Relaxed surfaces of FeRh4Si2 (Pnma)

Miller indices refer to the conventional cell with roughly a = 5.4 Å, b = 3.9 Å, c = 17.7 Å. A slab's termination, or an adsorbate's site, needn't be the most stable one. Unless it was free, the lattice is the bulk crystal's, which may come from another functional.

A (001) slab (4 Fe, 16 Rh and 8 Si atoms, net moment 16.3 μB), relaxed in r2SCAN with the first 14 atoms held:
28
Lattice="3.9601 0 0 0 5.252 0 0 0 31.2704" pbc="T T F"
Rh 2.97 2.534 11.512
Rh 2.97 5.13 12.199
Si 0.99 1.102 12.927
Rh 0.99 3.492 13.253
Rh 2.97 1.76 14.238
Si 2.97 4.15 14.563
Rh 0.99 0.122 15.292
Rh 0.99 2.718 15.979
Si 2.97 1.607 16.679
Rh 2.97 4.464 17.086
Fe 0.99 0.609 17.944
Fe 0.99 3.235 18.355
Rh 2.97 1.838 19.213
Si 2.97 4.233 19.62
Rh 2.97 0.099 7.244
Si 0.99 1.011 7.969
Rh 0.99 3.443 8.386
Fe 2.97 2.031 9.111
Fe 2.97 4.654 9.518
Rh 0.99 0.787 10.424
Si 0.99 3.645 10.814
Rh 0.99 0.085 20.316
Rh 0.99 2.721 20.985
Si 2.97 1.533 21.827
Rh 2.97 4.418 22.04
Rh 0.99 0.849 23.046
Si 0.99 3.691 23.257
Rh 2.97 2.575 23.985

A (001) slab (4 Fe, 16 Rh and 8 Si atoms, net moment 17.2 μB), relaxed in r2SCAN:
28
Lattice="3.9601 0 0 0 5.252 0 0 0 30.9728" pbc="T T F"
Rh 0.99 0.788 7.283
Si 0.99 3.68 7.657
Rh 2.97 2.453 8.265
Rh 2.97 5.045 8.847
Si 0.99 0.924 9.602
Rh 0.99 3.36 10.105
Fe 2.97 1.957 10.856
Fe 2.97 4.619 11.276
Rh 0.99 0.81 12.128
Si 0.99 3.69 12.602
Rh 2.97 2.54 13.237
Rh 2.97 5.13 13.929
Si 0.99 1.105 14.666
Rh 0.99 3.496 15.007
Rh 2.97 1.756 15.966
Si 2.97 4.147 16.307
Rh 0.99 0.122 17.044
Rh 0.99 2.712 17.736
Si 2.97 1.562 18.37
Rh 2.97 4.442 18.845
Fe 0.99 0.633 19.697
Fe 0.99 3.295 20.117
Rh 2.97 1.892 20.868
Si 2.97 4.328 21.371
Rh 0.99 0.207 22.126
Rh 0.99 2.799 22.708
Si 2.97 1.572 23.316
Rh 2.97 4.464 23.69

A (100) slab (8 Fe, 32 Rh and 16 Si atoms, net moment 32.1 μB), relaxed in r2SCAN:
56
Lattice="3.9601 0 0 0 17.6172 0 0 0 26.063" pbc="T T F"
Fe 2.97 4.049 7.472
Rh 2.97 1.576 7.767
Rh 2.97 6.435 7.751
Rh 0.99 8.273 8.725
Si 0.99 0.683 8.766
Rh 0.99 3.423 8.841
Si 0.99 5.877 8.866
Si 2.97 9.533 9.359
Rh 2.97 16.965 9.51
Rh 2.97 12.082 9.717
Si 2.97 14.48 9.708
Fe 2.97 4.575 9.999
Rh 2.97 2.124 10.294
Rh 2.97 7.196 10.308
Rh 0.99 10.339 10.482
Rh 0.99 15.373 10.539
Fe 0.99 12.946 10.914
Rh 0.99 0.459 11.205
Rh 0.99 5.454 11.295
Si 0.99 2.893 11.374
Si 0.99 8 11.48
Si 2.97 16.798 11.882
Rh 2.97 9.286 12.134
Si 2.97 11.778 12.069
Rh 2.97 14.293 12.288
Fe 2.97 4.171 12.465
Rh 2.97 1.506 12.899
Rh 2.97 6.583 12.986
Rh 0.99 11.034 13.077
Rh 0.99 16.111 13.164
Fe 0.99 13.446 13.597
Rh 0.99 3.325 13.775
Rh 0.99 8.331 13.929
Si 0.99 5.839 13.994
Si 0.99 0.819 14.181
Si 2.97 9.617 14.583
Si 2.97 14.724 14.689
Rh 2.97 12.164 14.768
Rh 2.97 17.158 14.858
Fe 2.97 4.671 15.149
Rh 2.97 2.244 15.524
Rh 2.97 7.278 15.581
Rh 0.99 10.421 15.755
Rh 0.99 15.494 15.769
Fe 0.99 13.042 16.064
Rh 0.99 5.535 16.346
Si 0.99 3.137 16.355
Rh 0.99 0.653 16.553
Si 0.99 8.084 16.704
Si 2.97 11.74 17.197
Rh 2.97 14.194 17.222
Rh 2.97 9.345 17.338
Si 2.97 16.934 17.297
Rh 0.99 11.182 18.312
Rh 0.99 16.041 18.296
Fe 0.99 13.568 18.591

A (010) slab (12 Fe, 48 Rh and 24 Si atoms, net moment 49 μB), relaxed in r2SCAN:
84
Lattice="5.252 0 0 0 17.6172 0 0 0 24.2402" pbc="T T F"
Fe 1.99 12.877 7.037
Fe 4.616 13.549 7.037
Rh 1.837 0.603 7.14
Rh 4.463 8.206 7.14
Si 4.198 0.737 7.227
Si 1.558 2.964 7.228
Rh 4.413 3.434 7.219
Rh 1.787 5.374 7.219
Si 4.184 5.845 7.228
Si 1.572 8.071 7.227
Rh 5.216 11.17 7.223
Rh 2.59 15.256 7.223
Rh 2.573 10.259 7.328
Rh 5.199 16.167 7.328
Rh 0.138 1.582 9.123
Rh 2.764 7.227 9.123
Si 1.145 11.649 9.14
Rh 3.484 12.315 9.053
Rh 0.858 14.111 9.053
Si 3.771 14.776 9.14
Rh 2.744 2.228 9.161
Fe 0.574 4.212 9.208
Fe 3.2 4.597 9.208
Rh 0.118 6.581 9.161
Rh 0.841 9.257 9.202
Si 3.778 9.578 9.159
Si 1.152 16.848 9.159
Rh 3.467 17.169 9.202
Rh 2.514 10.37 11.057
Rh 5.151 11.061 11.091
Fe 2.026 12.991 11.114
Fe 4.652 13.435 11.114
Rh 2.525 15.364 11.091
Rh 5.14 16.056 11.057
Rh 1.736 0.523 11.151
Si 4.17 0.819 11.15
Si 1.665 2.969 11.152
Rh 4.485 3.304 11.161
Rh 1.859 5.505 11.161
Si 4.291 5.839 11.152
Si 1.544 7.99 11.15
Rh 4.362 8.286 11.151
Rh 2.727 2.253 13.149
Fe 0.6 4.183 13.126
Fe 3.226 4.626 13.126
Rh 0.101 6.556 13.149
Rh 0.89 9.332 13.089
Si 3.708 9.627 13.09
Si 0.961 11.778 13.089
Rh 3.393 12.112 13.079
Rh 0.767 14.313 13.079
Si 3.587 14.648 13.089
Si 1.082 16.799 13.09
Rh 3.516 17.094 13.089
Rh 0.112 1.561 13.184
Rh 2.738 7.247 13.184
Rh 1.785 0.448 15.038
Rh 4.411 8.36 15.038
Fe 2.052 13.02 15.032
Fe 4.678 13.405 15.032
Si 4.1 0.77 15.082
Si 1.481 2.841 15.1
Si 4.107 5.968 15.1
Si 1.474 8.039 15.082
Rh 2.488 10.391 15.118
Rh 5.134 11.036 15.079
Rh 2.508 15.389 15.079
Rh 5.114 16.035 15.118
Rh 4.394 3.506 15.187
Rh 1.768 5.303 15.187
Rh 0.053 1.451 16.913
Rh 2.679 7.358 16.913
Rh 2.662 2.361 17.017
Rh 0.036 6.448 17.017
Si 3.68 9.546 17.013
Si 1.068 11.772 17.012
Rh 3.465 12.243 17.021
Rh 0.839 14.183 17.021
Si 3.694 14.654 17.012
Si 1.054 16.88 17.013
Rh 0.789 9.412 17.101
Rh 3.416 17.014 17.101
Fe 0.636 4.068 17.203
Fe 3.262 4.74 17.203

A (101) slab (12 Fe, 48 Rh and 24 Si atoms, net moment 48.2 μB), relaxed in r2SCAN:
84
Lattice="3.9601 0 0 0 18.3834 0 0 0 29.0401" pbc="T T F"
Rh 2.97 13.397 7.227
Rh 2.97 6.14 7.434
Rh 0.99 15.374 7.583
Fe 2.97 3.651 7.895
Si 2.97 11.176 7.904
Si 0.99 17.789 7.94
Si 0.99 7.263 8.169
Rh 2.97 8.784 8.488
Rh 2.97 1.337 8.702
Fe 0.99 13.024 8.707
Rh 2.97 16.959 8.784
Rh 0.99 4.727 8.952
Rh 0.99 10.608 8.984
Si 2.97 14.614 9.195
Si 0.99 2.377 9.585
Rh 2.97 6.355 10.028
Rh 0.99 0 10.222
Rh 0.99 15.519 10.204
Fe 2.97 3.891 10.346
Rh 2.97 12.223 10.343
Rh 0.99 8.232 10.424
Si 2.97 9.686 10.693
Si 2.97 17.304 11.197
Si 0.99 5.927 11.278
Rh 2.97 1.477 11.417
Fe 0.99 13.425 11.441
Rh 0.99 10.721 11.682
Rh 0.99 3.428 11.849
Rh 2.97 14.971 12.201
Rh 2.97 7.706 12.313
Rh 0.99 16.934 12.553
Fe 2.97 5.026 12.666
Si 0.99 1.108 12.832
Si 2.97 12.501 12.762
Si 0.99 8.745 13.28
Rh 2.97 10.183 13.549
Rh 0.99 6.238 13.69
Rh 2.97 0.038 13.811
Rh 2.97 2.857 13.805
Fe 0.99 14.527 13.798
Rh 0.99 12.097 13.997
Si 2.97 16.023 14.391
Si 0.99 3.86 14.649
Rh 2.97 7.787 15.043
Rh 0.99 1.462 15.229
Fe 2.97 5.357 15.242
Rh 0.99 17.027 15.235
Rh 2.97 13.646 15.35
Rh 0.99 9.701 15.491
Si 2.97 11.139 15.76
Si 2.97 0.393 16.208
Si 0.99 7.383 16.278
Fe 0.99 14.858 16.374
Rh 2.97 2.95 16.487
Rh 0.99 12.177 16.727
Rh 0.99 4.912 16.839
Rh 2.97 16.456 17.191
Rh 2.97 9.162 17.358
Rh 0.99 0.024 17.623
Fe 2.97 6.459 17.599
Si 0.99 2.58 17.843
Si 2.97 13.957 17.762
Si 0.99 10.197 18.347
Rh 2.97 11.652 18.616
Rh 0.99 7.661 18.697
Fe 0.99 15.993 18.694
Rh 2.97 1.5 18.818
Rh 2.97 4.365 18.837
Rh 0.99 13.529 19.012
Si 2.97 17.507 19.455
Si 0.99 5.27 19.845
Rh 2.97 9.276 20.056
Rh 2.97 15.157 20.088
Rh 0.99 0.164 20.338
Rh 0.99 2.925 20.256
Fe 2.97 6.859 20.333
Rh 0.99 11.1 20.552
Si 2.97 12.621 20.871
Si 2.97 2.094 21.101
Si 0.99 8.708 21.136
Fe 0.99 16.233 21.145
Rh 2.97 4.51 21.457
Rh 0.99 13.744 21.606
Rh 0.99 6.487 21.813

A (102) slab (12 Fe, 48 Rh and 24 Si atoms, net moment 48.7 μB), relaxed in r2SCAN:
84
Lattice="3.9601 0 0 0 20.5109 0 0 0 28.1368" pbc="T T F"
Rh 2.97 8.736 7.361
Fe 0.99 10.159 7.897
Si 0.99 16.203 8
Si 2.97 6.424 8.256
Rh 0.99 13.741 8.269
Rh 2.97 18.508 8.317
Rh 2.97 2.936 8.378
Rh 0.99 5.007 8.371
Rh 2.97 11.671 8.377
Rh 0.99 7.678 8.874
Rh 2.97 15.705 8.982
Si 0.99 19.487 9.069
Fe 2.97 0.645 9.18
Si 2.97 9.612 9.511
Si 0.99 2.923 9.625
Si 2.97 13.526 9.829
Fe 0.99 11.869 10.081
Rh 0.99 17.358 10.083
Rh 2.97 4.797 10.247
Rh 0.99 0.635 10.754
Si 0.99 6.062 10.842
Rh 2.97 7.521 10.786
Rh 0.99 9.527 10.794
Rh 0.99 14.57 10.769
Rh 2.97 19.096 10.919
Fe 2.97 2.316 11.195
Si 2.97 16.531 11.279
Rh 2.97 11.382 11.715
Rh 0.99 3.744 11.919
Si 0.99 19.091 12.357
Fe 0.99 12.868 12.504
Si 2.97 9.066 12.694
Rh 0.99 16.54 12.706
Rh 2.97 0.533 12.85
Rh 2.97 5.612 12.845
Rh 0.99 7.572 12.769
Rh 2.97 14.542 12.843
Rh 0.99 10.288 13.429
Si 0.99 1.716 13.464
Fe 2.97 3.31 13.641
Rh 2.97 18.291 13.576
Si 2.97 12.256 13.968
Si 0.99 5.566 14.169
Fe 0.99 14.512 14.496
Rh 0.99 20.041 14.56
Rh 2.97 7.533 14.708
Si 2.97 16.105 14.673
Rh 0.99 3.28 15.294
Rh 0.99 12.21 15.292
Rh 0.99 17.288 15.287
Rh 2.97 1.281 15.431
Si 0.99 8.756 15.443
Rh 2.97 10.249 15.368
Fe 2.97 4.953 15.633
Si 2.97 19.241 15.779
Rh 2.97 14.078 16.217
Rh 0.99 6.44 16.421
Si 0.99 1.29 16.858
Fe 0.99 15.505 16.942
Rh 0.99 19.236 17.217
Rh 2.97 8.295 17.342
Si 2.97 11.759 17.295
Rh 2.97 3.251 17.368
Rh 0.99 10.3 17.351
Rh 2.97 17.187 17.383
Rh 0.99 13.024 17.89
Rh 2.97 0.463 18.054
Fe 2.97 5.952 18.056
Si 0.99 4.295 18.308
Si 2.97 14.898 18.512
Si 0.99 8.209 18.626
Fe 0.99 17.176 18.957
Si 2.97 18.846 19.068
Rh 0.99 2.116 19.154
Rh 2.97 10.144 19.263
Rh 0.99 6.15 19.759
Rh 2.97 12.814 19.766
Rh 0.99 14.885 19.758
Rh 0.99 19.824 19.819
Rh 2.97 4.08 19.868
Si 0.99 11.397 19.881
Si 2.97 1.618 20.136
Fe 2.97 7.662 20.24
Rh 0.99 9.085 20.775

A (103) slab (12 Fe, 48 Rh and 24 Si atoms, net moment 46.5 μB), relaxed in r2SCAN:
84
Lattice="3.9601 0 0 0 23.6351 0 0 0 25.4495" pbc="T T F"
Fe 2.97 1.423 7.219
Rh 0.99 19.55 7.343
Rh 0.99 23.53 7.503
Rh 2.97 21.499 7.564
Si 2.97 8.154 7.687
Rh 0.99 9.601 7.865
Rh 0.99 2.768 8.032
Rh 0.99 6.853 7.954
Si 2.97 11.371 8.152
Rh 2.97 4.816 8.292
Fe 0.99 14.148 8.277
Si 2.97 15.643 8.291
Rh 0.99 16.863 8.267
Si 2.97 18.777 8.416
Si 0.99 21.427 8.878
Rh 0.99 11.869 9.267
Rh 2.97 23.594 9.266
Si 0.99 5.001 9.534
Fe 2.97 2.754 9.612
Si 0.99 1.15 9.737
Rh 2.97 9.786 9.843
Rh 2.97 7.006 9.855
Rh 2.97 13.775 9.902
Rh 0.99 19.019 9.916
Si 0.99 8.392 10.104
Fe 0.99 15.408 10.331
Rh 2.97 20.907 10.284
Rh 2.97 17.111 10.395
Rh 0.99 22.748 10.941
Rh 0.99 3.037 11.223
Fe 2.97 4.747 11.241
Si 2.97 11.679 11.382
Rh 2.97 1.006 11.728
Rh 0.99 6.281 11.659
Rh 0.99 10.269 11.745
Rh 0.99 13.062 11.751
Si 2.97 15.069 11.945
Si 2.97 19.057 11.899
Fe 0.99 17.461 12.038
Rh 2.97 8.306 12.247
Rh 0.99 20.311 12.224
Si 2.97 22.226 12.319
Si 0.99 1.409 13.131
Rh 2.97 3.324 13.225
Rh 0.99 15.329 13.203
Fe 2.97 6.174 13.412
Si 0.99 8.566 13.505
Si 0.99 4.578 13.55
Rh 2.97 10.573 13.699
Rh 2.97 13.366 13.704
Rh 0.99 22.629 13.721
Rh 2.97 17.354 13.791
Si 0.99 11.956 14.068
Fe 0.99 18.888 14.209
Rh 2.97 20.598 14.227
Rh 2.97 0.887 14.509
Rh 0.99 6.524 15.054
Fe 2.97 8.227 15.119
Rh 0.99 2.728 15.165
Si 2.97 15.243 15.345
Rh 2.97 4.616 15.533
Rh 0.99 9.86 15.548
Rh 0.99 13.849 15.607
Rh 0.99 16.629 15.594
Si 2.97 22.485 15.712
Fe 0.99 20.881 15.837
Si 2.97 18.635 15.916
Rh 0.99 0.041 16.183
Rh 2.97 11.767 16.183
Si 2.97 2.208 16.572
Si 0.99 4.858 17.033
Rh 2.97 6.772 17.183
Si 0.99 7.992 17.158
Fe 2.97 9.487 17.172
Rh 0.99 18.82 17.158
Si 0.99 12.264 17.298
Rh 2.97 20.867 17.417
Rh 2.97 16.782 17.495
Rh 2.97 14.034 17.584
Si 0.99 15.481 17.763
Rh 2.97 0.105 17.946
Rh 0.99 2.136 17.886
Rh 2.97 4.085 18.106
Fe 0.99 22.212 18.23

A (011) slab (12 Fe, 48 Rh and 24 Si atoms, net moment 47.8 μB), relaxed in r2SCAN:
84
Lattice="5.252 0 0 0 18.0568 0 0 0 26.5761" pbc="T T F"
Si 1.603 4.098 7.406
Rh 4.433 4.592 7.406
Rh 1.693 6.451 7.82
Si 4.142 6.842 7.919
Rh 4.478 9.139 8.333
Si 1.597 9.01 8.363
Si 1.102 0.002 8.491
Rh 3.515 0.148 8.511
Rh 0.145 2.188 8.886
Rh 2.754 2.738 8.878
Rh 2.595 11.099 8.93
Rh 5.233 11.913 9.012
Fe 1.943 13.725 9.213
Fe 4.402 14.224 9.227
Fe 0.473 4.771 9.508
Fe 3.094 5.077 9.504
Rh 2.526 16.051 9.809
Rh 0.12 7.11 9.97
Rh 2.771 7.708 10.03
Rh 5.155 16.701 10.063
Rh 1.794 0.717 10.615
Si 4.201 0.987 10.602
Rh 0.874 9.687 10.559
Si 3.798 10.026 10.584
Si 1.624 3.066 11.015
Si 1.132 12.039 10.992
Rh 3.48 12.657 11.083
Rh 4.407 3.463 11.192
Rh 0.812 14.451 11.438
Rh 1.833 5.535 11.635
Si 3.727 15.052 11.569
Si 4.239 5.927 11.681
Si 1.137 16.973 12.128
Si 1.538 7.988 12.163
Rh 4.366 8.314 12.229
Rh 3.513 17.372 12.241
Rh 2.523 10.344 12.621
Rh 0.111 1.321 12.711
Rh 5.173 11.029 12.796
Rh 2.704 1.998 12.935
Fe 2.008 12.878 13.205
Fe 0.618 3.833 13.257
Fe 4.634 13.355 13.319
Fe 3.244 4.311 13.371
Rh 2.548 15.19 13.641
Rh 0.08 6.159 13.78
Rh 5.141 15.868 13.865
Rh 2.729 6.844 13.955
Rh 0.886 8.874 14.347
Rh 1.739 17.873 14.336
Si 4.115 0.215 14.448
Si 3.714 9.2 14.413
Si 1.013 11.261 14.895
Rh 3.419 11.653 14.941
Si 1.525 2.137 15.007
Rh 4.44 2.738 15.138
Rh 0.845 13.726 15.384
Rh 1.772 4.531 15.493
Si 4.12 5.149 15.584
Si 3.628 14.122 15.561
Si 1.454 7.162 15.992
Rh 4.378 7.501 16.017
Si 1.051 16.201 15.974
Rh 3.458 16.471 15.961
Rh 0.097 0.487 16.513
Rh 2.481 9.48 16.546
Rh 5.132 10.078 16.606
Rh 2.726 1.137 16.767
Fe 2.158 12.111 17.072
Fe 4.779 12.418 17.068
Fe 0.85 2.964 17.349
Fe 3.309 3.464 17.363
Rh 0.019 5.275 17.564
Rh 2.657 6.089 17.646
Rh 2.498 14.45 17.698
Rh 5.107 15 17.691
Rh 1.737 17.04 18.066
Si 4.15 17.186 18.085
Rh 0.774 8.049 18.243
Si 3.655 8.178 18.213
Si 1.11 10.347 18.657
Rh 3.559 10.737 18.756
Rh 0.819 12.596 19.171
Si 3.649 13.09 19.17

A (012) slab (12 Fe, 48 Rh and 24 Si atoms, net moment 47.6 μB), relaxed in r2SCAN with the first 36 atoms held:
84
Lattice="5.252 0 0 0 19.3156 0 0 0 26.9505" pbc="T T F"
Rh 2.749 7.841 11.32
Si 1.607 3.082 11.351
Rh 4.464 3.453 11.518
Si 1.102 18.164 11.618
Rh 3.492 18.461 11.752
Fe 2.017 13.894 11.87
Fe 4.643 14.268 12.038
Rh 0.866 9.701 12.156
Si 3.728 9.998 12.289
Rh 1.838 5.393 12.39
Rh 0.122 1.004 12.588
Si 4.233 5.764 12.557
Rh 2.534 16.061 12.844
Rh 2.718 1.631 12.869
Rh 5.13 16.687 13.126
Si 1.019 11.928 13.157
Rh 3.414 12.299 13.324
Si 1.524 7.694 13.424
Rh 4.386 7.991 13.558
Fe 0.609 3.424 13.675
Fe 3.235 3.798 13.844
Rh 1.76 18.547 13.961
Si 4.15 18.844 14.095
Rh 0.788 14.239 14.196
Rh 2.504 9.85 14.394
Si 3.645 14.61 14.363
Rh 0.092 5.591 14.65
Rh 5.16 10.477 14.675
Rh 2.749 6.218 14.932
Si 1.607 1.458 14.963
Rh 4.464 1.829 15.129
Si 1.102 16.54 15.23
Rh 3.492 16.837 15.364
Fe 2.017 12.27 15.481
Fe 4.643 12.644 15.65
Rh 0.866 8.077 15.767
Rh 2.534 13.083 7.539
Rh 5.139 13.684 7.65
Fe 1.72 15.571 8.141
Si 1.126 0.532 8.204
Rh 3.491 0.762 8.292
Fe 4.507 16.011 8.332
Rh 0.946 11.195 8.579
Si 3.903 11.657 8.783
Rh 0.128 2.538 9.097
Rh 2.557 17.642 9.128
Rh 2.71 3.3 9.362
Si 1.142 13.448 9.535
Rh 5.162 18.252 9.478
Rh 3.44 14.154 9.779
Si 1.487 9.297 9.908
Fe 0.676 5.021 10.011
Rh 4.32 9.585 9.998
Fe 3.438 5.491 10.167
Rh 1.77 0.808 10.437
Si 4.139 1.14 10.515
Rh 0.835 15.811 10.511
Rh 2.518 11.507 10.795
Si 3.709 16.325 10.761
Rh 0.099 7.182 10.967
Rh 5.164 12.1 11.038
Rh 1.791 3.741 15.912
Si 3.738 8.315 15.856
Si 4.272 4.151 16.238
Rh 0.137 18.712 16.216
Rh 2.741 19.242 16.417
Rh 2.54 14.462 16.534
Si 1.053 10.237 16.739
Rh 5.165 15.096 16.73
Rh 3.447 10.639 16.888
Si 1.504 6.004 17.035
Rh 4.359 6.349 17.147
Fe 0.426 1.904 17.293
Fe 3.065 2.108 17.32
Rh 1.803 16.988 17.616
Si 4.216 17.109 17.624
Rh 0.775 12.36 17.671
Si 3.568 12.841 17.82
Rh 0.315 4.127 18.322
Rh 2.92 4.398 18.316
Si 1.513 19.158 18.484
Rh 4.334 0.213 18.654
Rh 1.786 1.924 19.433
Si 4.248 2.513 19.46
